Relaxed crystal structures

MgBe2N2 (P-3m1), relaxed in PBE:
{"group": "P-3m1", "cell": {"a": 2.957, "c": 5.1}, "sites": [["Mg", "1a", 0, 0, 0], ["Be", "2d", "1/3", "2/3", 0.3722], ["N", "2d", "1/3", "2/3", 0.7219]]}

MgBe5N4 (P63mc), relaxed in PBE:
{"group": "P6_3mc", "cell": {"a": 2.918, "c": 19.958}, "sites": [["Mg", "2b", "1/3", "2/3", 0.5], ["N", "2b", "1/3", "2/3", 0.0795], ["Be", "2a", 0, 0, 0.0977], ["Be", "2b", "1/3", "2/3", 0.1659], ["N", "2a", 0, 0, 0.1946], ["Be", "2b", "1/3", "2/3", 0.7426], ["N", "2b", "1/3", "2/3", 0.8216], ["Be", "2a", 0, 0, 0.3358], ["Be", "2b", "1/3", "2/3", 0.9068], ["N", "2a", 0, 0, 0.4352]]}

MgBeSi3C4 (P3m1), relaxed in PBE:
{"group": "P3m1", "cell": {"a": 3.099, "c": 10.785}, "sites": [["Mg", "1a", 0, 0, 0], ["C", "1b", "1/3", "2/3", 0.1486], ["Si", "1c", "2/3", "1/3", 0.2122], ["C", "1c", "2/3", "1/3", 0.3881], ["Si", "1b", "1/3", "2/3", 0.4483], ["C", "1b", "1/3", "2/3", 0.6186], ["Be", "1c", "2/3", "1/3", 0.6229], ["Si", "1b", "1/3", "2/3", 0.7875], ["C", "1c", "2/3", "1/3", 0.8523]]}

MgBeSi2C3 (P63/mmc), relaxed in PBE:
{"group": "P6_3/mmc", "cell": {"a": 3.104, "c": 16.469}, "sites": [["Mg", "2a", 0, 0, 0], ["C", "4f", "1/3", "2/3", 0.0968], ["Si", "4f", "1/3", "2/3", 0.6392], ["C", "2d", "1/3", "2/3", 0.75], ["Be", "2c", "1/3", "2/3", 0.25]]}

MgBe4CN2 (R-3m), relaxed in PBE:
{"group": "R-3m", "cell": {"a": 2.996, "c": 22.797}, "sites": [["Mg", "3a", 0, 0, 0], ["C", "3b", 0, 0, 0.5], ["N", "6c", 0, 0, 0.7285], ["Be", "6c", 0, 0, 0.4165], ["Be", "6c", 0, 0, 0.806]]}

MgBe5N4 (P21/m), relaxed in PBE:
{"group": "P2_1/m", "cell": {"a": 5.043, "b": 2.957, "c": 10.119, "beta": 99.52}, "sites": [["Mg", "2e", 0.7513, 0.25, 0.4997], ["Be", "2e", 0.8476, 0.25, 0.9503], ["Be", "2e", 0.3401, 0.25, 0.1837], ["Be", "2e", 0.7846, 0.75, 0.1636], ["Be", "2e", 0.0217, 0.25, 0.3069], ["Be", "2e", 0.5198, 0.75, 0.3136], ["N", "2e", 0.9757, 0.25, 0.1182], ["N", "2e", 0.4533, 0.75, 0.1413], ["N", "2e", 0.3693, 0.25, 0.3621], ["N", "2e", 0.8714, 0.75, 0.3514]]}

MgBe5N4 (P2/m), relaxed in PBE:
{"group": "P2/m", "cell": {"a": 5.127, "b": 2.89, "c": 10.02, "beta": 100.21}, "sites": [["Mg", "1c", 0, 0, 0.5], ["Mg", "1h", 0.5, 0.5, 0.5], ["Be", "2m", 0.1863, 0, 0.9579], ["Be", "2m", 0.5293, 0, 0.1673], ["Be", "2n", 0.0609, 0.5, 0.1751], ["Be", "2m", 0.2642, 0, 0.3104], ["Be", "2n", 0.7644, 0.5, 0.3047], ["N", "2m", 0.1868, 0, 0.1261], ["N", "2n", 0.7171, 0.5, 0.127], ["N", "2m", 0.6103, 0, 0.3518], ["N", "2n", 0.1175, 0.5, 0.3587]]}

MgBeSi2N4 (Pc), relaxed in PBE:
{"group": "Pn", "cell": {"a": 6.158, "b": 5.183, "c": 4.843, "beta": 90.05}, "sites": [["Mg", "2a", 0.623, 0.832, 0.995], ["Be", "2a", 0.8682, 0.3451, 1.0127], ["Si", "2a", 0.1253, 0.8156, 0.0085], ["Si", "2a", 0.3739, 0.3345, 0.0082], ["N", "2a", 0.6355, 0.8503, 0.4304], ["N", "2a", 0.1194, 0.7861, 0.3713], ["N", "2a", 0.401, 0.3443, 0.37], ["N", "2a", 0.8465, 0.3538, 0.3752]]}

MgBeSi2N4 (I-4), relaxed in PBE:
{"group": "I-4", "cell": {"a": 4.328, "c": 8.238}, "sites": [["Si", "2a", 0, 0, 0], ["Mg", "2b", 0, 0, 0.5], ["Si", "2c", 0, 0.5, 0.25], ["Be", "2d", 0, 0.5, 0.75], ["N", "8g", 0.2161, 0.2305, 0.1341]]}

MgTiBeB6 (P6mm), relaxed in PBE:
{"group": "P6mm", "cell": {"a": 3.011, "c": 9.703}, "sites": [["Mg", "1a", 0, 0, 0], ["B", "2b", "1/3", "2/3", 0.1874], ["Ti", "1a", 0, 0, 0.353], ["B", "2b", "1/3", "2/3", 0.5194], ["Be", "1a", 0, 0, 0.6709], ["B", "2b", "1/3", "2/3", 0.8113]]}
